Relaxed structures from a DFT study of Co(CO)3(NO) adsorbed on Si0.5Ge0.5(100)-(2×1), with one H on each dimer atom

They can include metastable forms and reference structures, such as a clean host or a free molecule. Learned potentials proposed many of the starting structures, and made any amorphous part.

A slab (C3CoGe28H24NO4Si28), relaxed in r2SCAN+rVV10 with the first 32 atoms held:
89
Lattice="11.0667 0 0 0 11.0667 0 0 0 32" pbc="T T F"
H 3.598 0.842 5.015
H 9.121 0.841 5.006
H 4.704 1.916 5.021
H 10.257 1.954 5.036
H 0.807 3.582 5.037
H 6.372 3.599 5.017
H 1.93 4.685 5.029
H 7.483 4.721 5.046
H 9.133 6.326 5.044
H 3.584 6.371 5
H 4.724 7.489 5.036
H 10.237 7.505 5.044
H 0.831 9.102 5.049
H 6.342 9.119 5.042
H 1.928 10.234 5.017
H 7.467 10.225 5.018
Ge 2.767 0 5.959
Ge 8.3 0 5.959
Si 0 2.767 5.959
Ge 5.533 2.767 5.959
Ge 2.767 5.533 5.959
Si 8.3 5.533 5.959
Si 0 8.3 5.959
Si 5.533 8.3 5.959
Si 1.383 1.383 7.343
Ge 6.917 1.383 7.343
Si 4.15 4.15 7.343
Ge 9.683 4.15 7.343
Si 1.383 6.917 7.343
Si 6.917 6.917 7.343
Ge 4.15 9.683 7.343
Ge 9.683 9.683 7.343
Si 2.725 2.806 8.675
Si 0.05 5.513 8.702
Ge 5.533 5.535 8.721
Ge 2.755 8.278 8.742
Si 8.258 8.303 8.689
Si 5.549 11.046 8.714
Ge 11.065 0.045 8.76
Ge 8.332 2.741 8.787
Ge 4.118 1.383 9.984
Ge 9.665 6.9 9.986
Si 1.37 4.13 10.134
Si 6.934 4.166 10.059
Si 1.398 9.701 10.056
Si 9.715 1.398 10.227
Ge 4.164 6.922 10.224
Ge 6.903 9.664 10.17
Ge 5.534 2.777 11.36
Si 8.279 5.546 11.358
Ge 11.055 8.323 11.361
Si 2.772 11.055 11.359
Si 0.038 2.766 11.574
Ge 2.731 5.495 11.616
Si 5.536 8.306 11.65
Ge 8.339 11.057 11.63
Si 1.458 1.292 12.815
Ge 9.637 4.238 12.844
Si 4.083 9.778 12.85
Ge 6.827 1.435 12.923
Ge 4.224 4.077 12.945
Si 6.993 6.842 12.852
Ge 1.287 6.986 12.93
Si 9.779 9.607 12.904
Si 4.992 0.471 14.11
Ge 3.255 2.181 14.14
Ge 7.788 3.312 14.148
Si 6.079 5.06 14.099
Si 10.524 6.048 14.13
Ge 8.809 7.782 14.12
Ge 2.251 8.888 14.119
Si 0.5 10.601 14.062
H 5.342 0.099 15.51
H 5.75 5.445 15.503
H 10.839 5.652 15.532
H 0.158 11.009 15.457
H 2.83 2.504 15.579
H 8.188 2.977 15.595
H 8.419 8.15 15.557
H 2.622 8.562 15.576
O 2.577 5.359 16.003
O 5.703 8.496 16.02
C 3.197 5.941 16.766
C 5.115 7.873 16.776
Co 4.17 6.889 17.916
C 5.382 5.698 18.466
O 6.159 4.942 18.822
N 3.346 7.701 19.076
O 2.758 8.286 19.874

A slab (C3CoGe28H24NO4Si28), relaxed in r2SCAN+rVV10 with the first 32 atoms held:
89
Lattice="11.0667 0 0 0 11.0667 0 0 0 32" pbc="T T F"
H 3.598 0.842 5.015
H 9.121 0.841 5.006
H 4.704 1.916 5.021
H 10.257 1.954 5.036
H 0.807 3.582 5.037
H 6.372 3.599 5.017
H 1.93 4.685 5.029
H 7.483 4.721 5.046
H 9.133 6.326 5.044
H 3.584 6.371 5
H 4.724 7.489 5.036
H 10.237 7.505 5.044
H 0.831 9.102 5.049
H 6.342 9.119 5.042
H 1.928 10.234 5.017
H 7.467 10.225 5.018
Ge 2.767 0 5.959
Ge 8.3 0 5.959
Si 0 2.767 5.959
Ge 5.533 2.767 5.959
Ge 2.767 5.533 5.959
Si 8.3 5.533 5.959
Si 0 8.3 5.959
Si 5.533 8.3 5.959
Si 1.383 1.383 7.343
Ge 6.917 1.383 7.343
Si 4.15 4.15 7.343
Ge 9.683 4.15 7.343
Si 1.383 6.917 7.343
Si 6.917 6.917 7.343
Ge 4.15 9.683 7.343
Ge 9.683 9.683 7.343
Si 2.725 2.805 8.675
Si 0.049 5.513 8.703
Ge 5.534 5.535 8.72
Ge 2.754 8.278 8.742
Si 8.257 8.303 8.689
Si 5.55 11.045 8.715
Ge 11.064 0.045 8.76
Ge 8.332 2.74 8.786
Ge 4.119 1.381 9.985
Ge 9.663 6.9 9.987
Si 1.367 4.127 10.132
Si 6.934 4.164 10.059
Si 1.396 9.702 10.056
Si 9.712 1.395 10.229
Ge 4.166 6.923 10.221
Ge 6.905 9.665 10.173
Ge 5.537 2.773 11.361
Si 8.277 5.544 11.358
Ge 11.05 8.327 11.361
Si 2.771 11.053 11.358
Si 0.035 2.762 11.573
Ge 2.731 5.494 11.607
Si 5.538 8.307 11.649
Ge 8.338 11.056 11.64
Si 1.455 1.287 12.814
Ge 9.633 4.232 12.844
Si 4.08 9.773 12.849
Ge 6.829 1.438 12.935
Ge 4.226 4.079 12.936
Si 6.987 6.835 12.853
Ge 1.29 6.987 12.917
Si 9.781 9.609 12.916
Si 4.981 0.474 14.104
Ge 3.247 2.19 14.133
Si 6.066 5.066 14.111
Si 10.536 6.039 14.123
Ge 8.815 7.766 14.109
Ge 2.256 8.876 14.122
Si 0.512 10.593 14.069
Ge 7.779 3.324 14.154
H 5.317 0.09 15.507
H 5.724 5.442 15.512
H 10.871 5.647 15.523
H 0.193 11.003 15.467
H 2.825 2.529 15.572
H 8.185 3.008 15.602
H 8.414 8.118 15.551
H 2.617 8.537 15.575
O 8.465 0.184 15.993
O 5.323 8.132 16.046
C 5.948 8.725 16.796
C 7.88 10.643 16.763
Co 6.92 9.698 17.925
C 8.108 8.51 18.532
O 8.865 7.752 18.922
N 6.086 10.556 19.044
O 5.487 0.102 19.812

A slab (C3CoGe28H24NO4Si28), relaxed in r2SCAN+rVV10 with the first 32 atoms held:
89
Lattice="11.0667 0 0 0 11.0667 0 0 0 32" pbc="T T F"
H 3.598 0.842 5.015
H 9.121 0.841 5.006
H 4.704 1.916 5.021
H 10.257 1.954 5.036
H 0.807 3.582 5.037
H 6.372 3.599 5.017
H 1.93 4.685 5.029
H 7.483 4.721 5.046
H 9.133 6.326 5.044
H 3.584 6.371 5
H 4.724 7.489 5.036
H 10.237 7.505 5.044
H 0.831 9.102 5.049
H 6.342 9.119 5.042
H 1.928 10.234 5.017
H 7.467 10.225 5.018
Ge 2.767 0 5.959
Ge 8.3 0 5.959
Si 0 2.767 5.959
Ge 5.533 2.767 5.959
Ge 2.767 5.533 5.959
Si 8.3 5.533 5.959
Si 0 8.3 5.959
Si 5.533 8.3 5.959
Si 1.383 1.383 7.343
Ge 6.917 1.383 7.343
Si 4.15 4.15 7.343
Ge 9.683 4.15 7.343
Si 1.383 6.917 7.343
Si 6.917 6.917 7.343
Ge 4.15 9.683 7.343
Ge 9.683 9.683 7.343
Si 2.725 2.805 8.675
Si 0.049 5.513 8.703
Ge 5.534 5.534 8.72
Ge 2.754 8.278 8.742
Si 8.257 8.303 8.689
Si 5.55 11.045 8.715
Ge 11.064 0.045 8.76
Ge 8.332 2.74 8.787
Ge 4.119 1.381 9.985
Ge 9.663 6.9 9.987
Si 1.367 4.128 10.132
Si 6.934 4.164 10.059
Si 1.395 9.701 10.055
Si 9.712 1.395 10.229
Ge 4.167 6.923 10.221
Ge 6.905 9.664 10.173
Ge 5.538 2.772 11.361
Si 8.277 5.544 11.359
Ge 11.05 8.327 11.361
Si 2.77 11.054 11.357
Si 0.035 2.762 11.573
Ge 2.732 5.494 11.607
Si 5.539 8.306 11.65
Ge 8.339 11.055 11.639
Si 1.454 1.287 12.814
Ge 9.633 4.232 12.843
Si 4.079 9.773 12.846
Ge 6.83 1.438 12.934
Ge 4.227 4.079 12.936
Si 6.988 6.835 12.856
Ge 1.29 6.987 12.917
Si 9.781 9.608 12.918
Si 4.979 0.475 14.098
Ge 3.246 2.191 14.133
Si 6.067 5.064 14.111
Si 10.537 6.039 14.122
Ge 8.815 7.767 14.115
Ge 2.256 8.877 14.122
Si 0.511 10.594 14.069
Ge 7.78 3.323 14.155
H 5.313 0.089 15.501
H 5.725 5.435 15.514
H 10.874 5.645 15.521
H 0.193 11.005 15.466
H 2.827 2.528 15.573
H 8.186 3.004 15.601
H 8.419 8.115 15.559
H 2.619 8.54 15.575
O 8.469 0.178 16.033
O 5.339 8.11 15.978
C 5.923 8.72 16.748
C 7.844 10.649 16.782
Co 6.868 9.679 17.91
C 5.661 10.861 18.488
O 4.888 0.546 18.861
N 7.691 8.84 19.051
O 8.278 8.238 19.837

A slab (C3CoGe28H24NO4Si28), relaxed in r2SCAN+rVV10 with the first 32 atoms held:
89
Lattice="11.0667 0 0 0 11.0667 0 0 0 32" pbc="T T F"
H 3.598 0.842 5.015
H 9.121 0.841 5.006
H 4.704 1.916 5.021
H 10.257 1.954 5.036
H 0.807 3.582 5.037
H 6.372 3.599 5.017
H 1.93 4.685 5.029
H 7.483 4.721 5.046
H 9.133 6.326 5.044
H 3.584 6.371 5
H 4.724 7.489 5.036
H 10.237 7.505 5.044
H 0.831 9.102 5.049
H 6.342 9.119 5.042
H 1.928 10.234 5.017
H 7.467 10.225 5.018
Ge 2.767 0 5.959
Ge 8.3 0 5.959
Si 0 2.767 5.959
Ge 5.533 2.767 5.959
Ge 2.767 5.533 5.959
Si 8.3 5.533 5.959
Si 0 8.3 5.959
Si 5.533 8.3 5.959
Si 1.383 1.383 7.343
Ge 6.917 1.383 7.343
Si 4.15 4.15 7.343
Ge 9.683 4.15 7.343
Si 1.383 6.917 7.343
Si 6.917 6.917 7.343
Ge 4.15 9.683 7.343
Ge 9.683 9.683 7.343
Si 2.724 2.806 8.674
Si 0.05 5.512 8.703
Ge 5.535 5.533 8.721
Ge 2.753 8.278 8.742
Si 8.258 8.303 8.689
Si 5.551 11.046 8.714
Ge 11.063 0.046 8.76
Ge 8.333 2.74 8.787
Ge 4.119 1.384 9.984
Ge 9.665 6.899 9.986
Si 1.366 4.126 10.134
Si 6.935 4.162 10.06
Si 1.394 9.703 10.055
Si 9.714 1.398 10.232
Ge 4.164 6.92 10.22
Ge 6.909 9.668 10.17
Ge 5.536 2.774 11.364
Si 8.282 5.541 11.359
Ge 11.05 8.326 11.361
Si 2.769 11.057 11.354
Si 0.035 2.763 11.582
Ge 2.729 5.491 11.61
Si 5.54 8.306 11.638
Ge 8.341 11.06 11.642
Si 1.46 1.288 12.821
Si 6.99 6.839 12.842
Si 4.084 9.775 12.832
Ge 6.826 1.438 12.938
Ge 4.224 4.076 12.942
Ge 9.634 4.237 12.858
Ge 1.286 6.984 12.919
Si 9.781 9.606 12.916
Si 4.987 0.459 14.109
Ge 3.257 2.18 14.143
Si 6.059 5.082 14.108
Si 10.528 6.053 14.133
Ge 8.801 7.777 14.119
Ge 2.273 8.867 14.115
Si 0.522 10.581 14.062
Ge 7.769 3.331 14.158
H 5.318 0.045 15.503
H 5.716 5.492 15.502
H 10.867 5.678 15.534
H 0.198 10.986 15.462
H 2.845 2.518 15.582
H 8.166 3.004 15.609
H 8.379 8.127 15.554
H 2.667 8.531 15.563
O 8.145 10.972 15.808
N 8.736 0.372 16.681
O 0.279 3.176 16.705
C 10.693 2.366 17.174
Co 9.665 1.072 17.831
C 10.848 11.064 18.625
O 0.541 10.357 19.098
C 8.848 1.855 19.215
O 8.301 2.353 20.083

A slab (C3CoGe28H24NO4Si28), relaxed in r2SCAN+rVV10 with the first 32 atoms held:
89
Lattice="11.0667 0 0 0 11.0667 0 0 0 32" pbc="T T F"
H 3.598 0.842 5.015
H 9.121 0.841 5.006
H 4.704 1.916 5.021
H 10.257 1.954 5.036
H 0.807 3.582 5.037
H 6.372 3.599 5.017
H 1.93 4.685 5.029
H 7.483 4.721 5.046
H 9.133 6.326 5.044
H 3.584 6.371 5
H 4.724 7.489 5.036
H 10.237 7.505 5.044
H 0.831 9.102 5.049
H 6.342 9.119 5.042
H 1.928 10.234 5.017
H 7.467 10.225 5.018
Ge 2.767 0 5.959
Ge 8.3 0 5.959
Si 0 2.767 5.959
Ge 5.533 2.767 5.959
Ge 2.767 5.533 5.959
Si 8.3 5.533 5.959
Si 0 8.3 5.959
Si 5.533 8.3 5.959
Si 1.383 1.383 7.343
Ge 6.917 1.383 7.343
Si 4.15 4.15 7.343
Ge 9.683 4.15 7.343
Si 1.383 6.917 7.343
Si 6.917 6.917 7.343
Ge 4.15 9.683 7.343
Ge 9.683 9.683 7.343
Si 2.751 2.796 8.665
Si 0.024 5.524 8.699
Ge 5.531 5.539 8.725
Ge 2.753 8.28 8.739
Si 8.262 8.291 8.698
Si 5.548 11.057 8.719
Ge 11.064 0.042 8.758
Ge 8.333 2.738 8.789
Ge 4.146 1.404 10.024
Ge 9.631 6.875 10.04
Si 1.376 4.131 10.061
Si 6.936 4.166 10.06
Si 1.394 9.7 10.055
Si 9.716 1.392 10.227
Ge 4.163 6.932 10.224
Ge 6.905 9.668 10.154
Ge 5.56 2.828 11.424
Si 8.241 5.493 11.438
Ge 11.041 8.33 11.366
Si 2.782 11.05 11.353
Si 0.107 2.753 11.502
Ge 2.676 5.502 11.554
Si 5.552 8.32 11.64
Ge 8.33 11.049 11.634
Si 1.468 1.279 12.801
Ge 9.767 4.205 12.793
Si 4.091 9.785 12.844
Ge 4.135 4.114 12.913
Si 6.947 6.842 12.898
Ge 1.283 6.996 12.918
Si 9.766 9.598 12.923
Ge 6.827 1.427 12.963
Si 4.976 0.473 14.14
Ge 3.238 2.197 14.147
Si 10.54 6.038 14.132
Ge 8.801 7.759 14.14
Ge 2.267 8.882 14.118
Si 0.504 10.595 14.061
Ge 8.359 2.853 14.217
Si 5.464 5.579 14.244
O 7.623 4.42 14.864
H 4.558 6.467 15.028
N 6.29 4.445 15.325
H 9.018 2.143 15.416
H 5.324 0.048 15.526
H 10.885 5.623 15.522
H 0.172 11.022 15.452
H 2.769 2.53 15.57
H 8.418 8.125 15.581
H 2.653 8.536 15.564
Co 5.729 3.653 16.823
C 4.374 4.71 17.236
C 5.015 2.277 17.646
C 7.274 3.489 17.643
O 3.542 5.382 17.644
O 4.549 1.359 18.149
O 8.253 3.466 18.235
